Relaxed structures: Im-3m W(110) on P42/nmc Nb4O5(100)

9 cells of W(110) on 2 of Nb4O5(100), with [1-1-1] along [01-1]; the film is strained by +1.3% and −0.8% in the plane and −0.1% along its normal. The learned potential PET-MAD placed the film on the substrate, for up to three pairs of terminations. DFT then relaxed up to 6 Å on each side of the interface, with the rest of the substrate held and the rest of the film rigid, and the same atoms of each slab alone.

The interface (Nb32O40W54), relaxed in r2SCAN+rVV10:
126
Lattice="4.8001 6.6448 0 -4.8001 6.6448 0 0 0 38.4" pbc="T T F"
O -0.077 1.556 6.711
O -0.074 5.09 6.706
O -0.077 8.201 6.711
O -0.074 11.735 6.706
Nb -0.965 3.324 7.037
Nb -0.965 9.969 7.037
O -2.397 4.71 7.184
O 2.403 4.71 7.184
O -2.398 8.576 7.179
O 2.402 8.576 7.179
Nb -1.379 6.645 7.309
Nb 3.421 6.645 7.309
Nb -3.769 5.304 8.527
Nb 1.031 5.304 8.527
Nb -3.768 7.984 8.528
Nb 1.032 7.984 8.528
O 0.034 3.32 8.654
O 0.034 9.965 8.654
Nb -1.386 6.647 9.922
Nb 3.414 6.647 9.922
O -2.393 4.763 10.006
O 2.407 4.763 10.006
O -2.393 8.529 10.005
O 2.407 8.529 10.005
O 0.012 1.435 10.465
O 0.011 5.211 10.464
O 0.012 8.079 10.465
O 0.011 11.856 10.464
Nb -1.008 3.323 10.601
Nb -1.008 9.968 10.601
Nb 1.415 1.964 11.899
Nb 1.415 4.681 11.899
O -2.4 6.645 11.899
O 2.4 6.645 11.899
Nb 1.415 8.609 11.899
Nb 1.415 11.325 11.899
O 0 1.418 13.317
Nb -0.985 3.322 13.258
O 0 5.227 13.317
O 0 8.062 13.317
Nb -0.985 9.967 13.258
O 0 11.872 13.317
O -2.404 4.745 13.799
O 2.404 4.742 13.8
Nb 3.391 6.645 13.824
O 2.403 8.547 13.796
O -2.407 8.55 13.804
Nb -1.426 6.646 13.864
Nb 0.965 1.405 15.241
Nb 1.006 5.282 15.216
Nb 1.016 7.999 15.211
Nb 0.981 11.906 15.226
O -0.053 3.332 15.3
O -0.034 9.957 15.266
Nb -1.47 6.642 16.502
Nb 3.508 6.649 16.536
O -2.367 4.743 16.609
O 2.471 4.764 16.603
O -2.372 8.539 16.603
O 2.504 8.522 16.605
O -0.075 5.207 17.049
O -0.075 8.095 17.048
O 0.026 11.815 17.133
O 0.035 1.463 17.163
Nb -0.954 9.979 17.278
Nb -0.959 3.321 17.386
Nb 1.35 5.286 18.41
Nb 1.404 8.201 18.37
Nb 1.494 2.232 18.525
Nb 1.48 11.128 18.495
O 2.959 6.57 18.554
O -2.913 6.682 18.925
W -0.565 9.925 20.419
W -1.022 4.788 20.583
W 3.15 6.384 20.562
W -2.103 7.708 20.625
W -0.106 1.918 20.736
W 1.617 4 20.668
W -3.821 5.664 20.737
W 0.504 6.988 20.7
W 2.099 9.356 20.67
W -0.025 8.534 22.845
W -1.09 11.471 22.827
W -0.558 3.371 22.86
W 1.06 5.572 22.858
W -1.63 6.316 22.852
W -4.298 7.049 22.878
W 2.624 7.783 22.875
W -2.678 9.254 22.863
W 1.561 10.748 22.852
W -0.027 1.884 25.095
W 1.573 4.103 25.088
W -1.091 4.842 25.084
W -3.76 5.572 25.089
W 3.177 6.305 25.079
W 0.504 7.059 25.088
W -2.157 7.79 25.082
W 2.115 9.264 25.09
W -0.558 10.008 25.07
W -0.559 3.361 27.315
W 1.041 5.576 27.315
W -1.626 6.314 27.315
W -4.293 7.052 27.315
W 2.641 7.791 27.315
W -0.026 8.529 27.315
W -2.693 9.267 27.315
W 1.574 10.744 27.315
W -1.093 11.482 27.315
W -0.025 1.882 29.54
W 1.575 4.098 29.54
W -1.091 4.836 29.54
W -3.758 5.574 29.54
W 3.175 6.312 29.54
W 0.509 7.051 29.54
W -2.158 7.789 29.54
W 2.109 9.266 29.54
W -0.558 10.004 29.54
W -0.56 3.358 31.689
W 1.04 5.573 31.689
W -1.627 6.311 31.689
W -4.293 7.049 31.689
W 2.64 7.788 31.689
W -0.027 8.526 31.689
W -2.693 9.264 31.689
W 1.573 10.741 31.689
W -1.093 11.479 31.689

The strained slab of Im-3m W(110) alone (W54), relaxed in r2SCAN+rVV10:
54
Lattice="4.8001 6.6448 0 -4.8001 6.6448 0 0 0 24" pbc="T T F"
W -0.062 1.889 6.507
W 1.538 4.104 6.507
W -1.129 4.843 6.507
W -3.795 5.581 6.507
W 3.138 6.319 6.507
W 0.471 7.058 6.507
W -2.196 7.796 6.507
W 2.071 9.273 6.507
W -0.595 10.011 6.507
W -0.596 3.366 8.653
W 1.004 5.581 8.653
W -1.662 6.319 8.653
W -4.329 7.058 8.653
W 2.604 7.796 8.653
W -0.062 8.534 8.653
W -2.729 9.273 8.653
W 1.538 10.749 8.653
W -1.129 11.488 8.653
W -0.063 1.89 10.893
W 1.537 4.105 10.893
W -1.129 4.843 10.893
W -3.796 5.582 10.893
W 3.137 6.32 10.893
W 0.471 7.058 10.893
W -2.196 7.796 10.893
W 2.071 9.273 10.893
W -0.596 10.011 10.893
W -0.596 3.367 13.119
W 1.004 5.582 13.119
W -1.663 6.32 13.119
W -4.329 7.058 13.119
W 2.604 7.797 13.119
W -0.062 8.535 13.119
W -2.729 9.273 13.119
W 1.538 10.75 13.119
W -1.129 11.488 13.119
W -0.061 1.889 15.344
W 1.539 4.104 15.344
W -1.128 4.842 15.344
W -3.795 5.58 15.344
W 3.139 6.318 15.344
W 0.472 7.057 15.344
W -2.195 7.795 15.344
W 2.072 9.272 15.344
W -0.595 10.01 15.344
W -0.597 3.364 17.493
W 1.004 5.579 17.493
W -1.663 6.317 17.493
W -4.33 7.055 17.493
W 2.603 7.794 17.493
W -0.063 8.532 17.493
W -2.73 9.27 17.493
W 1.537 10.747 17.493
W -1.13 11.485 17.493

The interface (Nb32O40W54), relaxed in r2SCAN+rVV10:
126
Lattice="4.8001 6.6448 0 -4.8001 6.6448 0 0 0 40.32" pbc="T T F"
O -2.624 8.257 7.246
O 2.177 8.257 7.246
O -2.609 5.024 7.26
O 2.191 5.024 7.26
Nb -1.669 6.647 7.541
Nb 3.131 6.647 7.541
Nb 1.038 1.439 8.841
O 0.215 3.322 8.84
Nb 1.039 5.188 8.842
Nb 1.038 8.084 8.841
O 0.215 9.966 8.84
Nb 1.039 11.833 8.842
Nb -1.401 6.65 10.2
Nb 3.4 6.65 10.2
O -2.403 4.748 10.26
O 2.397 4.748 10.26
O -2.407 8.546 10.259
O 2.393 8.546 10.259
O -0.015 1.419 10.786
Nb -0.939 3.323 10.799
O -0.016 5.228 10.785
O -0.015 8.064 10.786
Nb -0.939 9.968 10.799
O -0.016 11.872 10.785
Nb -3.381 4.686 12.171
Nb 1.419 4.686 12.171
O -2.405 6.644 12.168
O 2.395 6.644 12.168
Nb -3.381 8.603 12.171
Nb 1.419 8.603 12.171
Nb -0.985 3.322 13.521
Nb -0.985 9.967 13.521
O 0 1.418 13.581
O 0 5.227 13.581
O 0 8.062 13.581
O 0 11.872 13.581
O -2.4 4.74 14.068
O 2.4 4.74 14.068
Nb -1.415 6.645 14.128
Nb 3.385 6.645 14.128
O -2.4 8.55 14.068
O 2.4 8.55 14.068
Nb 0.976 1.366 15.472
O -0.023 3.334 15.501
Nb -3.806 5.316 15.492
Nb 0.985 5.293 15.498
Nb 0.986 8.001 15.476
O -0.004 9.979 15.496
Nb -1.413 6.65 16.851
Nb 3.358 6.693 16.851
O -2.406 8.602 16.874
O 2.383 8.616 16.871
O -2.438 4.775 16.955
O 2.372 4.757 16.961
O 0.003 1.466 17.374
Nb -1.01 3.356 17.43
O 0.004 5.234 17.39
O 0.014 8.085 17.357
Nb -0.972 10.006 17.367
O -0.029 11.914 17.393
O 2.237 6.71 18.699
O -2.555 6.635 18.789
Nb -3.258 8.429 18.815
Nb 1.382 8.673 18.84
Nb 1.301 11.419 18.896
Nb 1.473 4.953 18.971
Nb -0.977 3.347 19.95
O -0.175 5.261 19.976
Nb -1.091 9.876 19.975
O 0.162 1.488 20.213
O 0.226 8.078 20.325
O -0.297 11.842 20.498
W 1.369 2.422 21.833
W 4.481 6.939 21.916
W 0.925 10.721 21.857
W 2.892 4.752 21.991
W 0.31 5.365 21.971
W 1.847 7.732 22
W -2.347 6.143 22.115
W -0.829 8.302 22.083
W -1.354 3.197 22.321
W 0.812 3.957 24.224
W 2.383 6.162 24.198
W -0.261 6.901 24.239
W -2.958 7.654 24.207
W 1.299 9.106 24.225
W -1.345 9.869 24.19
W 0.242 12.073 24.192
W -0.798 1.697 24.285
W -1.89 4.723 24.29
W 1.321 2.48 26.449
W -1.35 3.209 26.477
W 2.921 4.689 26.458
W 0.256 5.432 26.461
W -2.418 6.181 26.471
W 4.52 6.891 26.457
W 1.849 7.639 26.458
W -0.819 8.387 26.462
W 0.776 10.597 26.451
W -0.817 1.738 28.69
W 0.783 3.953 28.69
W -1.884 4.691 28.69
W 2.383 6.168 28.69
W -0.284 6.906 28.69
W -2.95 7.644 28.69
W 1.316 9.121 28.69
W -1.35 9.859 28.69
W 0.25 12.074 28.69
W 1.318 2.474 30.915
W -1.349 3.213 30.915
W 2.918 4.689 30.915
W 0.251 5.428 30.915
W -2.416 6.166 30.915
W 4.518 6.904 30.915
W 1.851 7.643 30.915
W -0.816 8.381 30.915
W 0.784 10.596 30.915
W -0.818 1.735 33.064
W 0.782 3.95 33.064
W -1.884 4.688 33.064
W 2.382 6.165 33.064
W -0.284 6.903 33.064
W -2.951 7.641 33.064
W 1.316 9.118 33.064
W -1.351 9.856 33.064
W 0.249 12.071 33.064
